Relaxed structures: amorphous Ti60Nb23Bi17 oxide

A learned potential made each cell by melting and quenching, and DFT then relaxed it at 0 K.

A cell of the glass, with its volume free (Bi6Nb8O69Ti20), relaxed in r2SCAN+rVV10:
103
Lattice="10.8239 0 0 0 10.8239 0 0 0 10.8239" pbc="T T T"
Bi 2.376 5.854 0.033
Ti 0.061 2.976 0.139
O 7.072 1.269 0.205
O 0.163 5.309 0.293
O 4.639 2.512 0.707
O 1.941 3.409 0.696
O 6.825 4.102 0.758
Nb 5.051 7.985 0.781
O 9.821 7.498 0.897
Bi 8.374 9.164 1.034
Nb 0.94 10.8 0.957
O 9.454 3.445 1.149
Ti 6.385 2.41 1.348
O 4.836 9.726 1.376
O 2.715 0.995 1.477
O 2.01 9.368 1.578
O 0.33 1.798 1.838
Ti 7.398 5.71 1.777
O 6.897 7.497 1.869
O 10.223 10.186 1.875
O 1.693 6.714 1.956
Ti 10.683 6.182 2.141
O 4.315 6.993 2.164
Ti 4.157 0.181 2.637
Nb 2.127 2.752 2.587
O 7.814 2.468 2.743
O 8.89 5.755 2.694
O 5.852 0.967 2.772
Ti 9.704 2.812 2.839
O 3.171 4.256 2.81
O 0.361 4.346 2.87
Ti 1.642 8.313 3.147
O 8.095 9.892 3.102
O 6.396 4.959 3.239
O 10.765 7.752 3.323
O 3.435 1.742 3.649
Ti 10.115 10.159 3.817
Bi 4.331 5.655 3.865
Nb 7.374 0.84 4.05
O 3.986 9.91 4.024
O 1.086 10.059 3.961
O 9.398 1.046 4.082
O 0.925 2.402 4.152
O 9.324 3.844 4.464
O 2.692 7.736 4.627
Ti 7.515 4.387 4.845
Bi 7.401 8.346 4.815
Ti 0.455 4.026 4.985
O 1.272 5.652 5
O 6.902 2.285 5.185
O 9.557 9.234 5.292
O 6.7 10.431 5.251
O 5.623 4.34 5.618
O 7.357 6.04 5.589
Ti 3.869 8.85 5.644
Bi 2.469 1.271 5.665
O 5.356 7.79 5.738
O 2.217 3.474 6.085
O 3.889 5.905 6.574
Nb 1.997 6.418 6.587
O 4.437 1.947 6.705
O 7.897 3.822 6.734
O 10.675 3.821 6.7
O 3.679 10.392 6.679
Ti 6.027 2.879 6.848
Ti 5.723 5.902 6.788
O 0.27 7.395 6.84
O 7.979 8.421 6.902
O 2.779 8.122 7.134
Ti 9.939 8.696 7.092
O 1.382 1.543 7.699
O 0.112 10.076 7.689
Ti 4.855 0.459 7.916
Ti 1.623 3.462 7.858
Ti 9.254 3.65 7.922
O 9.358 1.651 7.955
O 6.458 1.485 8.086
O 5.704 4.343 8.117
O 1.725 5.385 8.088
O 5.599 9.56 8.061
O 6.584 6.644 8.34
O 9.517 5.42 8.553
Nb 7.15 8.764 8.615
Ti 0.051 0.82 8.789
O 9.281 8.136 8.97
O 3.021 3.29 9.098
Bi 2.224 9.037 9.087
O 7.99 10.363 9.125
O 0.129 3.332 9.158
O 7.909 3.368 9.343
O 3.914 0.65 9.419
Ti 8.053 1.432 9.447
Nb 6.641 5.082 9.718
O 1.054 7.311 9.722
Nb 9.967 6.623 9.885
O 0.387 10.005 10.175
O 1.364 1.355 10.282
O 9.739 1.349 10.371
Ti 3.211 2.105 10.442
O 3.619 7.863 10.35
O 6.554 8.373 10.384
O 8.103 6.011 10.616
O 5.314 5.877 10.675

A cell of the glass, with its volume free (Bi5Nb7O65Ti20), relaxed in r2SCAN+rVV10:
97
Lattice="10.6699 0 0 0 10.6699 0 0 0 10.6699" pbc="T T T"
O 5.174 2.096 0.013
O 9.082 5.851 0.031
Ti 0.49 6.621 0.044
Ti 5.194 0.395 0.225
Bi 5.691 6.915 0.317
O 2.199 1.862 0.507
O 1.945 7.579 0.492
O 4.162 8.88 0.61
O 10.169 8.203 0.767
O 10.258 1.337 0.934
O 7.735 7.825 1.041
Ti 0.011 10.093 1.051
Ti 8.368 1.135 1.283
O 6.71 10.632 1.405
O 8.703 3.433 1.46
O 1.754 9.947 1.578
Ti 10.576 3.732 1.746
O 0.186 5.623 1.733
O 4.21 6.106 1.871
Ti 9.015 6.774 1.932
O 4.334 0.492 1.986
Nb 2.88 1.738 2.226
O 3.66 3.375 2.405
Bi 3.022 8.119 2.376
O 9.474 10.376 2.515
O 6.158 4.014 2.835
O 7.784 1.678 2.942
O 1.115 2.774 2.905
O 8.137 5.577 2.917
Ti 5.934 10.337 3.128
Nb 4.601 4.887 3.292
Ti 7.82 3.433 3.381
O 9.325 7.868 3.392
O 5.105 8.691 3.431
O 9.674 3.705 3.731
O 2.678 0.765 3.9
O 3.25 6.373 4.218
Ti 9.451 9.597 4.157
O 7.397 9.895 4.249
O 5.719 6.193 4.339
O 5.613 0.933 4.382
O 0.572 9.562 4.423
Ti 0.386 3.06 4.725
Bi 7.876 6.791 4.902
O 3.993 4.058 4.994
Ti 4.655 7.614 5.042
O 3.202 8.882 5.106
O 7.362 2.826 5.179
Nb 2.092 10.391 5.322
O 1.211 4.484 5.439
O 9.065 0.374 5.522
Ti 7.078 0.794 5.481
O 0.914 1.47 5.552
Ti 2.9 5.239 5.707
O 9.387 8.219 6.066
O 8.481 5.202 6.195
O 6.245 7.899 6.182
O 9.878 2.939 6.371
O 3.943 6.726 6.59
O 6.024 10.474 6.719
O 3.082 0.228 6.847
Ti 10.164 1.132 6.807
O 1.235 6.996 6.826
Nb 7.779 3.676 6.984
O 0.59 10.091 6.985
Nb 0.041 8.307 7.335
O 7.747 1.596 7.367
O 2.771 4.875 7.585
O 6.192 4.23 7.676
Nb 6.4 8.807 7.84
Ti 4.504 0.387 7.912
O 4.731 2.078 7.874
Bi 0.543 4.42 7.872
Nb 3.004 6.856 8.269
O 4.642 8.616 8.278
O 8.33 9.524 8.279
O 1.402 2.545 8.462
O 9.893 1.189 8.681
O 8.759 3.918 8.665
O 2.083 8.485 8.733
Ti 8.07 0.657 8.987
O 10.083 7.641 9.039
Bi 4.688 3.736 9.233
O 7.073 7.593 9.21
O 6.196 10.541 9.257
O 1.45 5.885 9.365
O 4.223 6.231 9.472
O 3.633 0.112 9.65
Ti 0.737 1.786 9.947
O 0.898 10.448 10.02
Ti 8.624 8.412 10.073
O 7.812 1.927 10.343
Ti 2.514 9.451 10.281
Ti 8.235 4.242 10.401
O 6.509 4.755 10.445
O 0.162 3.57 10.614
O 8.8 10.208 10.606

A cell of the glass, with its volume free (Bi6Nb8O69Ti20), relaxed in r2SCAN+rVV10:
103
Lattice="10.8177 0 0 0 10.8177 0 0 0 10.8177" pbc="T T T"
O 3.923 6.145 0.002
Ti 7.632 0.556 0.195
O 9.773 7.332 0.168
Bi 3.92 3.621 0.348
Ti 1.989 0.652 0.576
O 9.325 1.331 0.563
Nb 4.931 7.561 0.605
Ti 0.722 8.022 0.631
O 8.283 4.351 0.714
O 8.078 9.595 0.653
O 3.565 1.368 0.995
O 1.735 9.674 1.192
Ti 10.463 2.282 1.546
Ti 6.698 4.747 1.597
O 1.344 6.546 1.555
O 6.322 6.499 1.648
O 7.011 1.158 1.824
O 0.015 4.046 1.973
O 0.823 0.991 2.13
O 5.267 3.655 2.087
O 10.486 8.765 2.224
Bi 8.729 7.405 2.357
Bi 4.757 0.13 2.535
O 4.389 8.098 2.473
O 2.672 4.021 2.716
Ti 1.12 5.316 2.87
O 9.193 2.448 2.999
Nb 0.938 9.951 3.114
Ti 8.091 0.745 3.294
O 7.642 4.97 3.263
O 10.113 6.021 3.345
O 7.305 9.82 3.276
O 1.899 8.367 3.463
O 2.783 10.76 3.492
Ti 9.421 4.192 3.693
O 9.869 0.059 3.779
O 4.463 1.867 3.808
O 4.682 5.608 3.8
Nb 4.092 3.662 3.919
Nb 3.563 7.387 4.058
O 2.191 6.097 4.314
O 7.655 7.374 4.321
O 0.386 4.129 4.53
O 7.211 1.435 4.657
Ti 6.443 5.835 4.654
O 5.122 10.076 4.675
Nb 6.702 8.982 4.918
O 5.927 3.899 5.039
O 5.382 7.425 5.091
O 0.946 10.024 5.126
O 8.683 3.892 5.369
Ti 10.197 0.228 5.617
O 0.716 1.629 5.638
O 3.075 3.575 5.626
O 8.377 9.842 5.593
Bi 3.218 10.627 5.638
O 3.14 8.43 5.653
Ti 6.893 2.632 6.03
Ti 1.142 3.302 5.96
Bi 0.94 7.863 6.119
O 7.15 5.767 6.356
O 9.122 1.365 6.621
O 9.805 6.524 6.579
O 5.225 2.245 6.87
O 6.498 8.948 6.902
Nb 8.929 5.049 7.012
O 10.194 9.813 7.165
O 10.708 3.972 7.282
O 1.76 6.278 7.378
Ti 8.093 9.889 7.432
O 7.021 0.661 7.58
Ti 3.869 3.295 7.589
O 7.722 3.26 7.629
O 1.777 9.32 7.742
O 2.065 2.801 7.799
O 4.357 10.522 8.131
O 4.097 4.957 8.196
Bi 6.307 7.079 8.168
Ti 8.816 1.71 8.403
O 3.99 7.691 8.445
O 10.804 1.336 8.547
O 8.264 8.275 8.465
Ti 0.452 10.347 8.661
Ti 5.562 1.005 8.753
O 8.158 5.499 8.767
Nb 2.688 6.271 8.928
Nb 0.639 3.214 9.12
Ti 3.312 9.36 9.053
O 4.358 2.422 9.229
O 8.731 10.708 9.16
O 9.594 3.304 9.456
O 2.071 0.014 9.645
O 7.34 2.096 9.741
O 1.641 4.726 9.687
Ti 7.678 4.008 9.853
O 1.824 7.658 9.931
Ti 8.919 8.751 10.128
O 10.698 9.402 10.104
O 5.961 0.122 10.247
O 6.384 7.771 10.261
O 6.006 4.383 10.517
O 4.044 9.126 10.747
O 1.096 2.299 10.801

A cell of the glass, with its volume free (Bi5Nb7O65Ti20), relaxed in r2SCAN+rVV10:
97
Lattice="10.7642 0 0 0 10.7642 0 0 0 10.7642" pbc="T T T"
Nb 6.912 2.643 0.042
O 4.5 6.947 0.103
O 3.005 3.794 0.197
Nb 8.071 5.593 0.475
O 0.608 7.984 0.77
Ti 4.564 8.598 0.759
Nb 1.757 2.397 0.862
O 8.731 7.503 1.038
Ti 8.833 0.148 1.097
O 6.516 4.162 1.122
O 7.381 9.672 1.068
O 5.885 1.709 1.443
O 2.976 8.885 1.352
O 2.452 6.067 1.487
O 1.084 0.759 1.588
O 8.733 1.95 1.78
O 6.817 6.442 1.818
O 0.524 3.658 1.874
O 8.638 4.774 2.297
Ti 1.614 7.749 2.267
Ti 7.423 8.161 2.251
O 5.534 8.437 2.356
O 9.488 10.189 2.701
O 2.795 2.67 2.764
Nb 9.739 3.279 2.824
Ti 6.511 4.936 3.048
O 4.451 10.591 3.021
Ti 0.438 0.065 3.119
O 4.803 5.099 3.054
Nb 5.697 1.178 3.218
O 0.711 6.548 3.362
Bi 2.736 5.272 3.469
O 1.358 9.205 3.474
O 3.253 7.398 3.642
O 7.166 0.254 3.771
O 10.482 1.687 3.821
O 8.13 8.327 3.933
Ti 4.32 8.856 3.888
O 6.47 3.153 3.966
O 1.804 0.637 4.507
Ti 2.822 2.167 4.483
O 9.768 4.012 4.556
O 7.012 5.998 4.565
Ti 8.613 10.172 4.665
O 4.573 1.615 4.787
O 5.663 8.588 5.02
O 10.433 10.178 5.013
Bi 10.117 6.081 5.085
Ti 1.544 9.525 5.449
O 3.371 9.505 5.485
O 1.392 2.897 5.554
O 3.718 3.724 5.573
Ti 7.055 7.475 5.634
O 8.918 1.151 5.749
Ti 5.651 3.138 5.676
Ti 0.121 1.342 5.813
O 0.895 7.899 6.064
O 7.955 9.387 6.176
O 6.425 1.783 6.488
Ti 2.239 4.194 6.707
O 8.639 7.09 6.704
O 0.594 5.271 6.805
O 2.976 6.011 6.818
O 1.199 10.744 6.806
O 6.158 4.431 6.895
O 5.981 7.232 7.227
Ti 7.942 1.135 7.349
Bi 4.625 9.636 7.403
O 10.737 2.007 7.571
Nb 1.729 7.103 7.653
Ti 9.019 8.646 7.738
O 3.879 0.843 7.951
O 9.366 10.511 8.014
O 2.789 8.526 8.108
O 2.548 3.308 8.212
Ti 5.915 5.675 8.177
O 6.742 10.614 8.184
O 8.241 2.544 8.382
O 10.641 8.114 8.561
Bi 0.491 0.284 8.925
Bi 10.013 3.725 8.866
O 4.365 5.233 8.996
Ti 3.763 2.155 9.104
O 8.115 8.443 9.303
O 1.748 6.147 9.398
O 5.524 2.66 9.572
O 7.044 5.769 9.649
Ti 7.007 9.925 9.819
O 5.251 9.502 9.989
O 9.744 6.001 10.226
O 0.394 2.39 10.252
O 7.675 0.865 10.415
Ti 10.009 7.824 10.431
O 2.885 1.308 10.456
Nb 3.184 5.611 10.462
O 8.568 3.735 10.575
O 9.893 10.085 10.694

A cell of the glass, with its volume free (Bi6Nb8O69Ti20), relaxed in r2SCAN+rVV10:
103
Lattice="10.7194 0 0 0 10.7194 0 0 0 10.7194" pbc="T T T"
O 6.787 8.266 0.022
O 0.744 0.168 0.321
O 5.978 10.621 0.289
O 1.482 8.095 0.371
O 4.188 5.781 0.496
Ti 2.602 9.744 0.512
Nb 2.711 4.771 0.718
O 4.123 8.709 0.658
Ti 8.563 8.098 0.839
O 9.776 3.727 1.045
O 1.104 5.742 1.045
O 3.317 0.625 1.134
Nb 5.385 1.692 1.127
O 7.001 2.749 1.065
O 2.045 2.848 1.147
O 9.385 1.214 1.259
O 7.958 6.35 1.597
Nb 5.719 9.281 1.79
O 9.979 8.751 1.966
Ti 8.503 2.663 2.067
Ti 0.042 0.053 2.167
O 4.375 2.586 2.343
Ti 1.009 7.622 2.282
O 7.463 8.946 2.312
O 1.693 9.582 2.267
O 5.827 0.447 2.546
Ti 10.507 4.728 2.491
O 3.055 4.585 2.56
O 1.031 1.244 3.014
O 5.643 6.921 3.049
O 10.526 6.417 3.078
O 2.589 7.284 3.074
Nb 2.481 2.574 3.176
O 8.795 4.353 3.228
Nb 7.283 6.008 3.279
O 4.586 9.331 3.402
O 0.829 3.706 3.484
O 6.134 4.368 3.457
O 9.451 10.658 3.569
O 7.888 2.05 3.761
Ti 9.381 8.757 3.924
Bi 3.92 5.935 4.107
O 0.413 8.477 4.127
O 3.304 1.119 4.29
O 8.193 7.358 4.279
Ti 5.263 0.153 4.396
Bi 2.436 9.41 4.481
O 6.946 10.385 4.66
O 3.028 3.506 4.818
Ti 6.695 3.431 4.9
O 5.498 1.929 5.073
Nb 8.579 0.863 5.223
O 7.432 5.22 5.403
O 3.13 7.539 5.664
O 9.097 9.541 5.704
O 10.331 1.187 5.826
Ti 3.764 2.257 5.928
Bi 9.603 5.107 6.03
O 4.507 10.153 6.043
O 8.187 2.768 6.139
O 5.438 4.016 6.253
Bi 6.75 8.891 6.543
O 1.077 9.075 6.53
O 9.615 7.181 6.602
O 2.348 1.045 6.767
O 1.36 5.802 6.796
O 7.628 0.53 6.906
O 0.534 3.327 7.12
Nb 2.053 7.626 7.221
Ti 0.696 1.475 7.299
O 3.191 3.589 7.344
Ti 6.483 5.194 7.277
O 5.98 6.901 7.265
Ti 9.891 8.76 7.286
O 4.635 1.581 7.676
O 8.324 5.064 7.792
Ti 4.072 10.504 7.894
Ti 7.843 2.09 7.958
Ti 1.631 4.479 8.035
O 3.379 8.63 8.144
O 10.297 0.013 8.248
O 8.183 8.875 8.212
O 5.708 9.765 8.42
O 6.543 3.131 8.515
Ti 4.563 3.3 8.613
O 0.427 7.984 8.573
O 5.174 5.062 8.756
O 9.341 2.59 9.023
O 2.451 6.366 9.023
O 0.963 1.846 9.274
O 0.215 5.05 9.269
O 2.969 0.036 9.493
O 7.884 0.826 9.476
Bi 4.622 7.119 9.5
Ti 7.225 9.809 9.643
O 2.751 3.762 9.681
Nb 9.914 0.809 9.917
Bi 8.907 4.708 9.939
Ti 0.677 6.867 9.95
O 4.46 2.235 10.22
Ti 2.473 1.748 10.38
O 9.601 6.916 10.498
O 8.98 9.671 10.506
